Relaxed structures: Cd3Nb on amorphous SiO2

The learned potential PET-MAD made the oxide and the electrode by melting and quenching. DFT then relaxed the atoms toward forces of 0.1 eV/Å.

A periodic stack of oxide and electrode (Cd44Nb15O68Si34), relaxed in r2SCAN:
161
Lattice="10.5 0 0 0 10.5 0 0 0 25.3736" pbc="T T T"
Si 5.939 5.479 0.27
Si 3.193 6.622 0.411
O 8.328 3.269 0.456
O 2.318 5.292 0.791
O 4.703 6.305 0.839
O 7.312 0.152 0.944
Si 3.379 0.914 0.906
Si 10.191 7.784 0.912
O 4.726 10.472 0.872
O 10.449 6.188 1.01
O 8.575 7.975 0.981
O 2.765 7.928 1.234
O 0.268 3.515 1.273
O 2.101 10.495 1.251
O 7.129 5.67 1.36
Si 0.907 5.005 1.531
Si 9.273 3.018 1.744
Si 7.739 7.021 1.988
Si 2.02 9.097 2.042
O 3.483 2.07 2.053
O 0.46 8.62 2.091
O 9.129 1.46 2.276
Si 7.636 0.757 2.404
O 6.684 2.033 2.658
O 6.537 7.849 2.677
O 8.779 4.007 2.926
O 8.872 6.725 3.098
O 1.016 5.06 3.15
O 4.983 3.899 3.373
Si 3.792 2.729 3.514
O 2.789 9.425 3.452
O 7.292 10.175 3.589
Si 6.09 2.798 3.949
O 2.798 6.931 3.889
Si 6.645 8.723 4.035
O 2.42 3.141 4.266
O 4.83 1.839 4.483
Si 8.77 4.026 4.543
Si 1.216 4.199 4.51
Si 3.478 8.345 4.467
O 5.088 8.659 4.618
Si 9.01 6.978 4.676
O 7.351 3.244 4.899
O 10.292 3.459 4.905
O 0.067 7.394 5.003
O 7.79 8.036 5.022
Si 1.653 6.917 5.125
O 8.69 5.484 5.266
O 1.586 5.354 5.615
O 2.545 8.137 5.855
Cd 10.169 2.031 7.435
Cd 10.486 9.673 7.719
Cd 7.895 0.38 7.995
Cd 5.168 0.874 8.082
Cd 2.235 0.84 8.162
Cd 3.862 5.264 8.159
Cd 6.587 6.198 8.178
Cd 6.563 3.341 8.329
Cd 9.121 4.63 8.267
Cd 5.901 8.801 8.906
Cd 1.324 3.814 8.969
Cd 8.76 7.973 9.276
Cd 3.882 2.743 9.701
Cd 0.342 6.152 10.237
Cd 1.25 8.964 10.174
Cd 3.676 7.212 10.372
Cd 3.923 10.236 10.555
Cd 9.507 0.232 10.819
Cd 8.048 5.273 10.91
Cd 1.557 1.452 11.021
Cd 6.818 2.437 11.216
Cd 5.213 4.767 11.249
Cd 9.85 3.107 11.311
Cd 6.386 7.463 11.491
Cd 6.852 10.161 11.508
Nb 2.287 4.476 11.761
Nb 9.388 8.068 12.244
Nb 1.726 7.354 12.521
Nb 3.788 2.208 12.647
Cd 10.293 5.314 13.19
Cd 4.249 9.572 13.298
Nb 1.208 10.005 13.269
Nb 4.326 6.609 13.409
Nb 9.095 0.26 13.76
Cd 8.197 3.202 13.775
Cd 7.526 5.926 13.794
Nb 0.953 2.451 13.888
Cd 6.191 1.056 13.986
Nb 5.122 3.988 14.109
Nb 7.226 8.72 14.169
Nb 2.507 4.829 14.372
Nb 10.25 8.005 14.672
Nb 3.161 1.44 14.97
Cd 2.703 8.17 15.24
Nb 5.293 6.246 15.714
Cd 10.253 5.043 16.029
Cd 0.729 0.108 16.078
Nb 8.316 9.774 16.194
Cd 9.104 2.109 16.279
Cd 5.272 9.145 16.417
Cd 8.015 6.956 16.595
Cd 6.209 1.439 16.799
Cd 1.406 2.93 16.775
Cd 4.213 3.704 16.847
Cd 7.188 4.234 16.768
Cd 2.66 6.102 17.37
Cd 0.109 7.975 17.581
Cd 3.423 0.917 17.821
Cd 2.671 8.834 18.384
O 6.894 0.009 19.577
O 8.756 1.9 19.872
O 1.13 2.227 20.025
O 6.013 7.668 20.011
O 6.305 2.678 20.309
O 3.751 2.92 20.283
Si 7.3 1.399 20.427
Si 6.398 9.187 20.453
O 0.727 6.055 20.558
Si 10.111 2.265 20.671
O 5.193 5.137 20.711
Si 5.094 3.53 20.983
Si 2.397 2.501 21.057
Si 5.835 6.542 21.237
O 9.937 3.775 21.306
O 5.356 9.899 21.537
O 7.547 8.994 21.646
Si 0.662 4.792 21.653
O 10.218 1.095 21.762
Si 0.974 7.112 21.816
O 2.467 7.69 21.77
O 1.947 3.835 21.875
O 7.281 6.1 21.863
O 7.301 1.019 22.037
O 2.731 1.285 22.075
O 0.004 8.354 22.162
O 4.924 7.32 22.351
Si 6.687 10.079 22.542
O 4.929 3.279 22.598
O 0.711 5.873 22.895
Si 3.542 7.944 22.954
Si 10.145 0.888 23.338
O 7.308 3.272 23.411
Si 7.842 6.162 23.388
O 3.38 9.522 23.414
Si 2.631 0.478 23.479
Si 9.711 8.603 23.561
O 8.511 7.574 23.667
O 9.149 10.139 23.66
O 1.064 0.322 23.829
Si 5.807 3.051 23.939
O 8.932 5.026 23.865
O 9.763 2.334 23.957
O 6.358 9.71 24.075
O 3.155 7.007 24.218
Si 8.653 3.475 24.256
O 6.509 6.109 24.284
O 5.799 1.58 24.546
O 3.174 1.392 24.732
O 0.181 8.33 24.842
O 5.448 3.996 25.213
Si 6.046 0.207 25.326

A periodic stack of oxide and electrode (Cd44Nb15O68Si34), relaxed in r2SCAN:
161
Lattice="10.5 0 0 0 10.5 0 0 0 27.3353" pbc="T T T"
O 6.81 7.152 0.002
O 5.217 5.015 0.288
Si 3.462 8.149 0.404
Si 5.093 3.463 0.721
O 6.613 2.912 0.831
O 9.29 3.605 0.753
Si 0.178 4.461 0.879
Si 5.812 6.352 0.981
O 7.177 9.565 1.126
O 1.506 3.567 1.152
O 4.572 7.347 1.265
O 2.769 9.212 1.387
Si 8.068 2.881 1.558
O 8.47 1.332 1.73
O 2.399 1.263 1.903
O 4.113 3.351 2.017
Si 2.558 2.848 2.149
O 10.462 5.459 2.131
O 6.678 5.922 2.282
Si 7.97 10.393 2.264
Si 2.548 10.292 2.549
O 9.247 9.508 2.666
O 7.816 3.611 2.99
O 1.245 9.855 3.373
O 7.003 0.138 3.534
Si 7.33 5.071 3.501
Si 10.242 5.974 3.643
O 3.764 10.375 3.619
O 2.181 3.222 3.67
O 0.114 7.526 3.693
Si 10.382 9.099 3.73
O 8.677 5.782 4.073
O 4.773 7.213 4.205
O 6.136 4.918 4.609
O 0.803 5.253 4.634
O 0.009 1.555 4.766
Si 2.028 4.243 4.907
Si 6.736 0.042 5.125
O 3.462 4.982 5.149
Si 4.851 5.8 5.063
Si 3.86 0.112 5.222
O 9.896 9.519 5.223
O 5.33 0.8 5.476
O 6.498 8.96 5.504
Si 5.119 8.1 5.567
Si 9.645 0.528 5.755
O 2.579 0.922 5.76
O 8.033 0.691 5.889
Si 1.183 1.731 5.949
O 3.924 9.134 5.927
O 1.591 3.285 6.157
O 5.176 6.689 6.45
O 0.15 0.953 7.018
Cd 6.61 3.519 8.828
Cd 4.552 5.727 8.79
Cd 2.883 8.111 8.917
Cd 1.629 5.023 9.027
Cd 3.807 2.881 9.106
Cd 0.115 7.524 9.141
Cd 9.027 2.091 9.255
Cd 6.47 0.62 9.422
Cd 9.159 4.955 10.034
Cd 3.383 0.199 10.268
Cd 1.204 2.31 10.282
Cd 5.453 8.565 10.346
Cd 8.229 7.736 10.729
Nb 6.291 5.314 11.184
Cd 9.962 0.215 11.313
Cd 3.712 6.737 11.629
Cd 1.624 8.878 11.834
Cd 5.054 1.982 11.906
Cd 3.076 4.012 11.982
Cd 0.704 6.161 12.03
Cd 7.858 2.725 12.083
Nb 7.256 10.097 12.34
Nb 8.349 5.636 12.835
Nb 2.22 1.169 12.881
Cd 0.11 3.381 12.903
Nb 6.224 7.49 13.026
Nb 4.256 9.743 13
Nb 9.331 8.528 13.383
Nb 5.755 4.609 13.57
Nb 9.334 0.695 14.14
Cd 2.732 6.942 14.189
Nb 6.435 1.576 14.378
Nb 1.341 9.812 14.572
Cd 2.948 4.07 14.933
Cd 0.007 5.954 14.9
Nb 6.67 9.62 15.025
Nb 3.801 1.143 15.123
Cd 8.523 3.619 15.061
Cd 7.751 6.826 15.414
Cd 0.887 2.08 15.653
Cd 3.965 8.844 15.793
Cd 5.019 6.269 15.912
Cd 9.549 9.111 16.293
Cd 5.731 3.477 16.391
Nb 7.866 1.12 16.572
Cd 1.484 7.61 16.857
Nb 5.279 0.55 17.323
Cd 1.057 4.714 17.346
Cd 2.337 10.396 17.619
Cd 3.102 2.699 17.665
Cd 7.074 8.656 17.849
Cd 9.245 6.453 17.942
Cd 8.536 3.598 18.19
Cd 10.251 1.002 18.281
Cd 3.701 5.476 18.577
Cd 4.312 8.326 18.652
Cd 6.583 5.836 19.041
Cd 5.508 3.082 19.327
Cd 7.249 0.804 19.425
O 10.463 7.45 20.149
O 0.851 2.054 20.801
O 0.369 4.816 20.999
O 1.594 9.805 21.11
Si 0.53 8.552 21.28
Si 10.341 6.298 21.373
Si 1.501 0.845 21.729
Si 0.245 3.328 21.654
O 9.665 9.232 21.842
O 9.196 3.007 21.908
O 8.862 6.17 22.042
O 2.836 1.582 22.331
O 0.832 7.268 22.306
O 6.637 2.847 22.539
O 3.688 6.899 22.631
O 6.494 7.297 22.721
O 8.287 0.645 22.78
Si 8.133 2.235 22.829
O 0.462 0.673 22.981
O 3.492 4.266 23.037
O 1.07 3.38 23.058
Si 9.616 10.277 23.066
Si 7.798 6.461 23.235
Si 2.608 2.913 23.288
Si 5.04 7.415 23.434
Si 3.439 5.716 23.784
O 7.173 5.126 23.872
Si 6.754 3.602 24.019
O 4.865 8.915 23.993
O 8.128 2.764 24.395
O 8.541 7.235 24.432
O 9.618 9.605 24.51
O 4.792 6.241 24.592
O 2.962 2.439 24.788
O 2.205 5.722 24.832
O 5.48 3.297 24.924
O 4.894 0.701 25.233
Si 9.523 8.193 25.276
O 0.47 7.535 25.448
Si 5.102 9.622 25.425
Si 4.408 2.207 25.467
O 6.621 9.362 25.903
Si 1.403 6.391 26.085
O 4.102 8.992 26.518
O 8.931 8.499 26.748
O 0.481 5.295 26.855
O 4.275 2.536 27.024
Si 7.376 8.651 27.143
O 2.406 7.077 27.15

A periodic stack of oxide and electrode (Cd44Nb15O68Si34), relaxed in r2SCAN:
161
Lattice="10.5 0 0 0 10.5 0 0 0 28.0697" pbc="T T T"
O 4.489 1.856 0.053
O 7.431 8.719 0.736
Si 8.81 7.869 0.836
Si 5.942 9.252 1.004
O 2.436 0.583 1.06
O 9.815 8.956 1.439
Si 5.051 1.693 1.557
O 5.818 0.272 1.653
O 9.032 6.531 1.754
O 5.397 8.111 1.987
O 5.668 3.134 2.095
O 0.248 0.654 2.208
O 1.185 6.377 2.313
O 3.364 4.736 2.358
Si 1.824 1.002 2.541
O 3.744 1.969 2.614
Si 9.78 9.987 2.663
Si 10.157 5.971 2.8
Si 4.282 3.532 2.938
O 10.126 4.357 2.962
O 8.315 0.083 3.125
Si 2.55 5.965 3.103
O 1.4 2.441 3.259
O 3.593 7.152 3.417
Si 5.108 7.711 3.499
O 2.38 10.39 3.614
Si 0.056 3.109 3.915
O 10.355 9.241 3.976
O 9.181 2.285 4.179
O 6.117 6.638 4.232
O 9.801 6.57 4.256
O 5.314 9.061 4.377
Si 8.217 1.011 4.481
O 4.484 3.832 4.486
O 2.032 5.528 4.549
O 6.662 1.421 4.844
Si 2.649 10.385 5.217
O 3.775 1.09 5.349
O 0.598 3.53 5.401
Si 10.244 9.66 5.536
O 8.95 0.158 5.681
Si 5.335 1.309 5.845
Si 6.451 6.482 5.845
Si 1.479 4.803 5.862
Si 9.656 6.721 5.854
O 1.155 10.416 5.915
O 3.387 9.119 5.972
Si 5.024 9.067 5.991
Si 4.479 4.07 6.094
O 8.057 6.36 6.153
O 9.955 8.259 6.315
O 5.564 5.235 6.394
O 2.92 4.368 6.596
O 0.351 5.801 6.552
O 5.79 7.783 6.596
O 5.175 2.703 6.671
O 5.629 10.423 6.658
Cd 7.149 0.655 9.413
Cd 8.612 8.544 9.536
Cd 4.212 1.017 9.6
Cd 6.021 3.426 9.582
Cd 3.152 3.658 9.552
Cd 3.213 8.855 9.703
Cd 9.947 0.562 10.01
Cd 7.683 5.824 10.048
Cd 4.519 6.075 9.991
Cd 0.752 7.295 9.972
Cd 8.6 3.219 11.021
Cd 1.217 2.496 11.211
Cd 6.099 7.98 11.246
Cd 2.157 5.232 11.741
Cd 1.224 9.64 11.852
Cd 9.922 5.513 12.012
Cd 7.909 9.841 12.23
Cd 4.346 10.41 12.255
Cd 5.972 4.808 12.434
Cd 3.46 7.663 12.503
Cd 6.647 1.926 12.742
Nb 9.726 1.426 13.01
Cd 3.778 2.84 12.955
Cd 7.677 6.698 13.593
Cd 2.098 0.736 14.034
Nb 0.814 3.633 14.013
Nb 8.66 3.711 14.243
Cd 5.957 9.032 14.157
Cd 10.029 9.239 14.171
Cd 3.52 5.356 14.255
Cd 10.136 6.391 14.895
Nb 7.856 0.648 15.123
Nb 4.921 1.112 15.1
Nb 5.897 3.564 15.17
Cd 3.244 8.614 15.255
Cd 5.512 6.777 15.652
Nb 10.454 1.502 15.794
Nb 2.65 2.981 15.97
Nb 8.046 8.221 16.119
Cd 1.93 6.035 16.439
Nb 10.242 3.978 16.634
Nb 7.765 5.198 16.659
Cd 0.586 8.739 16.715
Nb 7.624 2.557 17.045
Nb 6.195 10.082 17.015
Cd 2.6 0.206 17.051
Nb 4.499 4.679 17.265
Nb 4.724 2.156 17.698
Cd 8.994 10.4 17.88
Cd 9.85 6.598 18.104
Cd 3.673 7.593 18.097
Cd 6.498 7.156 18.458
Cd 0.673 1.725 18.598
Cd 1.926 4.298 18.724
Cd 6.431 4.197 19.316
Cd 4.435 10.038 19.348
Cd 9.244 3.802 19.373
Cd 6.848 1.316 19.58
Cd 3.113 2.018 20.165
O 8.771 9.094 20.614
O 1.135 8.272 21.157
O 6.708 7.558 21.432
Si 10.206 8.979 21.485
O 0.092 0.032 21.7
O 3.943 8.086 21.715
O 2.366 6.065 21.851
Si 7.893 8.576 21.931
Si 2.365 7.673 22.043
O 4.935 5.645 22.126
Si 5.29 7.242 22.198
O 0.674 2.412 22.599
O 9.349 8.171 22.667
O 2.951 3.754 22.797
Si 3.475 5.278 22.754
Si 0.189 0.929 23.012
O 7.142 9.528 23.04
Si 1.513 3.45 23.512
O 2.096 7.986 23.624
O 0.661 4.802 23.84
O 5.565 7.633 23.75
O 9.35 0.861 23.986
O 1.109 0.193 24.176
O 3.493 5.894 24.266
Si 6.437 8.855 24.366
O 1.817 2.753 24.927
Si 2.676 7.152 24.911
O 9.549 6.484 25.125
Si 10.305 0.224 25.195
O 5.421 9.815 25.19
Si 0.305 5.469 25.297
O 7.563 8.239 25.349
O 9.926 9.253 25.719
O 1.509 6.45 25.789
Si 9.057 7.867 25.848
O 3.509 8.13 25.882
O 10.48 1.392 26.321
Si 0.934 2.731 26.285
O 0.154 4.177 26.322
Si 4.293 9.475 26.331
O 3.222 0.18 26.585
O 2.027 2.511 27.447
O 9.128 7.443 27.398
O 5.08 9.223 27.717
Si 3.006 1.264 27.785
